Relaxed structures from a DFT study of MoO2(HBr)(NH) adsorbed on Mo/N-terminated β-Mo2N(001)

They can include metastable forms and reference structures, such as a clean host or a free molecule. Learned potentials proposed many of the starting structures, and made any amorphous part.

A slab (BrH2Mo73N37O2), relaxed in rev-vdW-DF2 with the first 72 atoms held:
115
Lattice="12.0037 0 0 -3.0009 9.0027 0 0 0 27.5" pbc="T T F"
Mo 1.511 1.5 6
Mo 7.512 1.5 6
Mo -1.49 4.501 6
Mo 4.511 4.501 6
Mo 1.51 7.502 6
Mo 7.512 7.502 6
N 0.01 0 6.094
N 6.012 0 6.094
N 3.011 3.001 6.094
N 9.013 3.001 6.094
N 0.01 6.002 6.094
N 6.012 6.002 6.094
Mo 4.511 1.5 6.189
Mo 10.513 1.5 6.189
Mo 1.511 4.501 6.189
Mo 7.512 4.501 6.189
Mo -1.49 7.502 6.189
Mo 4.511 7.502 6.189
Mo 3.011 0 7.997
Mo 9.013 0 7.997
Mo 0.01 3.001 7.997
Mo 6.012 3.001 7.997
Mo 3.011 6.002 7.997
Mo 9.013 6.002 7.997
N 1.511 1.5 8.091
N 7.512 1.5 8.091
N -1.49 4.501 8.091
N 4.511 4.501 8.091
N 1.51 7.502 8.091
N 7.512 7.502 8.091
Mo 0.01 0 8.185
Mo 6.012 0 8.185
Mo 3.011 3.001 8.185
Mo 9.013 3.001 8.185
Mo 0.01 6.002 8.185
Mo 6.012 6.002 8.185
Mo 4.511 1.5 9.993
Mo 10.513 1.5 9.993
Mo 1.511 4.501 9.993
Mo 7.512 4.501 9.993
Mo -1.49 7.502 9.993
Mo 4.511 7.502 9.993
N 3.011 0 10.088
N 9.013 0 10.088
N 0.01 3.001 10.088
N 6.012 3.001 10.088
N 3.011 6.002 10.088
N 9.013 6.002 10.088
Mo 1.511 1.5 10.182
Mo 7.512 1.5 10.182
Mo -1.49 4.501 10.182
Mo 4.511 4.501 10.182
Mo 1.51 7.502 10.182
Mo 7.512 7.502 10.182
Mo 0.01 0 11.99
Mo 6.012 0 11.99
Mo 3.011 3.001 11.99
Mo 9.013 3.001 11.99
Mo 0.01 6.002 11.99
Mo 6.012 6.002 11.99
N 4.511 1.5 12.084
N 10.513 1.5 12.084
N 1.511 4.501 12.084
N 7.512 4.501 12.084
N -1.49 7.502 12.084
N 4.511 7.502 12.084
Mo 3.011 0 12.178
Mo 9.013 0 12.178
Mo 0.01 3.001 12.178
Mo 6.012 3.001 12.178
Mo 3.011 6.002 12.178
Mo 9.013 6.002 12.178
N 11.997 0.004 14.046
N 3.013 2.995 14.049
N 0.004 6.005 14.041
N 6.016 6.005 14.043
N 3.025 8.992 14.043
Mo 1.507 1.522 14.111
N 9.009 3.002 14.055
Mo -1.465 4.507 14.143
Mo 4.507 4.484 14.095
Mo 1.49 7.496 14.119
Mo 7.524 1.491 14.16
Mo 4.563 7.545 14.237
Mo 7.511 7.506 14.163
Mo 4.501 1.494 14.26
Mo 10.49 1.489 14.258
Mo 1.495 4.484 14.257
Mo 7.514 4.504 14.256
Mo -1.477 7.514 14.263
Mo 3.013 0.008 15.958
Mo 6.01 0.049 16.032
Mo 0.036 3.039 16.004
Mo 6.024 3.006 15.965
Mo 3.029 6.005 16.044
Mo 6.06 6.01 16.038
Mo 9.012 5.995 15.966
Mo 6.02 9.001 15.973
Mo 9.008 8.972 16.038
Mo 8.974 2.99 16.05
N 1.474 1.469 16.219
Mo 2.899 3.052 16.226
N 4.591 4.477 16.203
Mo 0.05 5.91 16.191
N 1.492 7.576 16.227
N 7.523 1.483 16.35
N 10.464 4.48 16.26
N 7.519 7.505 16.351
Mo 1.757 4.811 18.039
O 3.129 6.098 18.045
N 2.613 3.092 18.23
O 0.122 5.69 18.201
H 2.716 2.383 18.961
H 3.165 6.128 19.752
Br 2.457 5.505 20.902

A slab (BrH2Mo73N37O2), relaxed in rev-vdW-DF2 with the first 72 atoms held:
115
Lattice="12.0037 0 0 -3.0009 9.0027 0 0 0 27.5" pbc="T T F"
Mo 1.511 1.5 6
Mo 7.512 1.5 6
Mo -1.49 4.501 6
Mo 4.511 4.501 6
Mo 1.51 7.502 6
Mo 7.512 7.502 6
N 0.01 0 6.094
N 6.012 0 6.094
N 3.011 3.001 6.094
N 9.013 3.001 6.094
N 0.01 6.002 6.094
N 6.012 6.002 6.094
Mo 4.511 1.5 6.189
Mo 10.513 1.5 6.189
Mo 1.511 4.501 6.189
Mo 7.512 4.501 6.189
Mo -1.49 7.502 6.189
Mo 4.511 7.502 6.189
Mo 3.011 0 7.997
Mo 9.013 0 7.997
Mo 0.01 3.001 7.997
Mo 6.012 3.001 7.997
Mo 3.011 6.002 7.997
Mo 9.013 6.002 7.997
N 1.511 1.5 8.091
N 7.512 1.5 8.091
N -1.49 4.501 8.091
N 4.511 4.501 8.091
N 1.51 7.502 8.091
N 7.512 7.502 8.091
Mo 0.01 0 8.185
Mo 6.012 0 8.185
Mo 3.011 3.001 8.185
Mo 9.013 3.001 8.185
Mo 0.01 6.002 8.185
Mo 6.012 6.002 8.185
Mo 4.511 1.5 9.993
Mo 10.513 1.5 9.993
Mo 1.511 4.501 9.993
Mo 7.512 4.501 9.993
Mo -1.49 7.502 9.993
Mo 4.511 7.502 9.993
N 3.011 0 10.088
N 9.013 0 10.088
N 0.01 3.001 10.088
N 6.012 3.001 10.088
N 3.011 6.002 10.088
N 9.013 6.002 10.088
Mo 1.511 1.5 10.182
Mo 7.512 1.5 10.182
Mo -1.49 4.501 10.182
Mo 4.511 4.501 10.182
Mo 1.51 7.502 10.182
Mo 7.512 7.502 10.182
Mo 0.01 0 11.99
Mo 6.012 0 11.99
Mo 3.011 3.001 11.99
Mo 9.013 3.001 11.99
Mo 0.01 6.002 11.99
Mo 6.012 6.002 11.99
N 4.511 1.5 12.084
N 10.513 1.5 12.084
N 1.511 4.501 12.084
N 7.512 4.501 12.084
N -1.49 7.502 12.084
N 4.511 7.502 12.084
Mo 3.011 0 12.178
Mo 9.013 0 12.178
Mo 0.01 3.001 12.178
Mo 6.012 3.001 12.178
Mo 3.011 6.002 12.178
Mo 9.013 6.002 12.178
N 0.014 0.018 14.015
N 6.011 0.005 14.043
N 6.024 6.003 14.049
Mo 1.501 7.508 14.047
Mo 1.493 1.493 14.125
N 3.018 3.002 14.059
N 9.004 3.014 14.06
N 0.011 5.995 14.07
Mo 7.54 7.506 14.116
Mo 7.5 1.499 14.164
Mo -1.477 4.534 14.205
Mo 4.537 4.469 14.161
Mo 7.461 4.457 14.239
Mo -1.482 7.537 14.247
Mo 4.516 7.499 14.245
Mo 4.53 1.51 14.259
Mo 10.519 1.524 14.264
Mo 1.462 4.482 14.285
Mo 3.045 5.967 15.941
Mo 6.093 0.031 16.041
Mo 0.022 2.995 16.002
Mo 3.001 3.017 16.048
Mo 6.02 2.991 15.979
Mo 9.023 2.978 16.046
Mo 5.925 5.994 16.041
Mo 5.99 8.992 15.959
Mo 0.013 0.003 16.116
Mo 8.979 5.985 16.098
N 1.672 7.471 16.091
Mo -0.013 8.874 16.08
Mo -0.087 6.152 16.162
N 7.419 7.495 16.211
N 1.543 1.496 16.268
N -1.455 4.432 16.343
N 7.538 1.531 16.367
N 4.521 4.447 16.358
N -0.099 7.609 17.819
O 8.705 5.814 18.169
Mo -1.984 7.357 18.18
O -2.924 8.881 18.182
H 0.695 7.521 18.466
H 8.902 5.036 18.727
Br -1.363 6.422 20.437

A slab (BrH2Mo73N37O2), relaxed in rev-vdW-DF2 with the first 72 atoms held:
115
Lattice="12.0037 0 0 -3.0009 9.0027 0 0 0 27.5" pbc="T T F"
Mo 1.511 1.5 6
Mo 7.512 1.5 6
Mo -1.49 4.501 6
Mo 4.511 4.501 6
Mo 1.51 7.502 6
Mo 7.512 7.502 6
N 0.01 0 6.094
N 6.012 0 6.094
N 3.011 3.001 6.094
N 9.013 3.001 6.094
N 0.01 6.002 6.094
N 6.012 6.002 6.094
Mo 4.511 1.5 6.189
Mo 10.513 1.5 6.189
Mo 1.511 4.501 6.189
Mo 7.512 4.501 6.189
Mo -1.49 7.502 6.189
Mo 4.511 7.502 6.189
Mo 3.011 0 7.997
Mo 9.013 0 7.997
Mo 0.01 3.001 7.997
Mo 6.012 3.001 7.997
Mo 3.011 6.002 7.997
Mo 9.013 6.002 7.997
N 1.511 1.5 8.091
N 7.512 1.5 8.091
N -1.49 4.501 8.091
N 4.511 4.501 8.091
N 1.51 7.502 8.091
N 7.512 7.502 8.091
Mo 0.01 0 8.185
Mo 6.012 0 8.185
Mo 3.011 3.001 8.185
Mo 9.013 3.001 8.185
Mo 0.01 6.002 8.185
Mo 6.012 6.002 8.185
Mo 4.511 1.5 9.993
Mo 10.513 1.5 9.993
Mo 1.511 4.501 9.993
Mo 7.512 4.501 9.993
Mo -1.49 7.502 9.993
Mo 4.511 7.502 9.993
N 3.011 0 10.088
N 9.013 0 10.088
N 0.01 3.001 10.088
N 6.012 3.001 10.088
N 3.011 6.002 10.088
N 9.013 6.002 10.088
Mo 1.511 1.5 10.182
Mo 7.512 1.5 10.182
Mo -1.49 4.501 10.182
Mo 4.511 4.501 10.182
Mo 1.51 7.502 10.182
Mo 7.512 7.502 10.182
Mo 0.01 0 11.99
Mo 6.012 0 11.99
Mo 3.011 3.001 11.99
Mo 9.013 3.001 11.99
Mo 0.01 6.002 11.99
Mo 6.012 6.002 11.99
N 4.511 1.5 12.084
N 10.513 1.5 12.084
N 1.511 4.501 12.084
N 7.512 4.501 12.084
N -1.49 7.502 12.084
N 4.511 7.502 12.084
Mo 3.011 0 12.178
Mo 9.013 0 12.178
Mo 0.01 3.001 12.178
Mo 6.012 3.001 12.178
Mo 3.011 6.002 12.178
Mo 9.013 6.002 12.178
N 11.998 0.009 14.046
N 3.011 2.992 14.038
N 9.007 3.003 14.046
N 0.005 6.006 14.038
N 3.024 8.993 14.044
Mo 1.54 1.504 14.122
Mo -1.486 4.521 14.114
N 6.005 5.998 14.056
Mo 1.505 7.48 14.123
Mo 7.517 1.496 14.152
Mo 10.474 1.473 14.246
Mo 4.48 4.486 14.155
Mo 7.503 7.506 14.16
Mo 4.511 1.482 14.257
Mo 1.512 4.513 14.262
Mo 7.514 4.51 14.255
Mo -1.484 7.522 14.255
Mo 4.538 7.518 14.256
Mo 6.018 0.042 16.034
Mo 9.023 0.01 15.967
Mo 6.036 3.008 15.966
Mo 8.966 2.986 16.04
Mo 6.055 6.008 16.049
Mo 9.003 6.003 15.969
Mo 0.015 8.999 15.964
Mo 9.005 8.969 16.034
Mo 0.019 3.01 16.09
Mo 3.009 5.99 16.065
N 1.532 1.432 16.235
Mo 2.951 3.074 16.15
N 10.433 4.524 16.222
Mo 0.079 5.951 16.187
N 1.524 7.548 16.224
N 4.575 4.483 16.254
N 7.519 1.486 16.354
N 7.504 7.517 16.358
Mo 1.343 4.46 18.046
N 0.074 3.07 18.09
O 0.183 5.923 18.163
O 2.961 3.111 18.257
H 3.785 3.473 18.63
Br 3.284 6.235 18.684
H -0.596 2.796 18.816

A slab (BrH2Mo73N37O2), relaxed in rev-vdW-DF2 with the first 72 atoms held:
115
Lattice="12.0037 0 0 -3.0009 9.0027 0 0 0 27.5" pbc="T T F"
Mo 1.511 1.5 6
Mo 7.512 1.5 6
Mo -1.49 4.501 6
Mo 4.511 4.501 6
Mo 1.51 7.502 6
Mo 7.512 7.502 6
N 0.01 0 6.094
N 6.012 0 6.094
N 3.011 3.001 6.094
N 9.013 3.001 6.094
N 0.01 6.002 6.094
N 6.012 6.002 6.094
Mo 4.511 1.5 6.189
Mo 10.513 1.5 6.189
Mo 1.511 4.501 6.189
Mo 7.512 4.501 6.189
Mo -1.49 7.502 6.189
Mo 4.511 7.502 6.189
Mo 3.011 0 7.997
Mo 9.013 0 7.997
Mo 0.01 3.001 7.997
Mo 6.012 3.001 7.997
Mo 3.011 6.002 7.997
Mo 9.013 6.002 7.997
N 1.511 1.5 8.091
N 7.512 1.5 8.091
N -1.49 4.501 8.091
N 4.511 4.501 8.091
N 1.51 7.502 8.091
N 7.512 7.502 8.091
Mo 0.01 0 8.185
Mo 6.012 0 8.185
Mo 3.011 3.001 8.185
Mo 9.013 3.001 8.185
Mo 0.01 6.002 8.185
Mo 6.012 6.002 8.185
Mo 4.511 1.5 9.993
Mo 10.513 1.5 9.993
Mo 1.511 4.501 9.993
Mo 7.512 4.501 9.993
Mo -1.49 7.502 9.993
Mo 4.511 7.502 9.993
N 3.011 0 10.088
N 9.013 0 10.088
N 0.01 3.001 10.088
N 6.012 3.001 10.088
N 3.011 6.002 10.088
N 9.013 6.002 10.088
Mo 1.511 1.5 10.182
Mo 7.512 1.5 10.182
Mo -1.49 4.501 10.182
Mo 4.511 4.501 10.182
Mo 1.51 7.502 10.182
Mo 7.512 7.502 10.182
Mo 0.01 0 11.99
Mo 6.012 0 11.99
Mo 3.011 3.001 11.99
Mo 9.013 3.001 11.99
Mo 0.01 6.002 11.99
Mo 6.012 6.002 11.99
N 4.511 1.5 12.084
N 10.513 1.5 12.084
N 1.511 4.501 12.084
N 7.512 4.501 12.084
N -1.49 7.502 12.084
N 4.511 7.502 12.084
Mo 3.011 0 12.178
Mo 9.013 0 12.178
Mo 0.01 3.001 12.178
Mo 6.012 3.001 12.178
Mo 3.011 6.002 12.178
Mo 9.013 6.002 12.178
N 3.014 2.992 14.042
N 9.007 2.997 14.048
N 0.006 6.003 14.049
N 6.012 6.003 14.045
N 3.027 8.994 14.041
N -0.001 0.005 14.054
Mo 1.512 1.529 14.149
Mo -1.474 4.502 14.102
Mo 4.502 4.484 14.105
Mo 1.49 7.5 14.114
Mo 7.526 1.494 14.159
Mo 4.563 7.543 14.238
Mo 7.506 7.507 14.163
Mo 4.505 1.491 14.26
Mo 10.494 1.485 14.258
Mo 1.493 4.485 14.258
Mo 7.513 4.502 14.255
Mo -1.473 7.512 14.264
Mo 3.01 0.005 15.965
Mo 6.013 0.041 16.031
Mo 0.03 3.044 16.005
Mo 6.028 3.008 15.963
Mo 8.976 2.981 16.046
Mo 3.023 6.009 16.045
Mo 6.068 6.006 16.039
Mo 9.009 5.998 15.959
Mo -2.987 8.968 16.043
Mo 6.02 9.001 15.974
Mo 2.902 3.027 16.191
N 4.588 4.474 16.205
N 10.464 4.487 16.201
Mo 0.071 5.907 16.223
N 1.492 7.58 16.23
N 1.466 1.465 16.272
N 7.521 1.48 16.349
N 7.518 7.508 16.352
Mo 1.825 4.734 18.037
O 3.121 6.096 18.046
O 2.701 3.099 18.203
N 0.104 5.586 18.225
H -0.61 5.683 18.952
H 3.154 6.12 19.764
Br 2.519 5.411 20.905
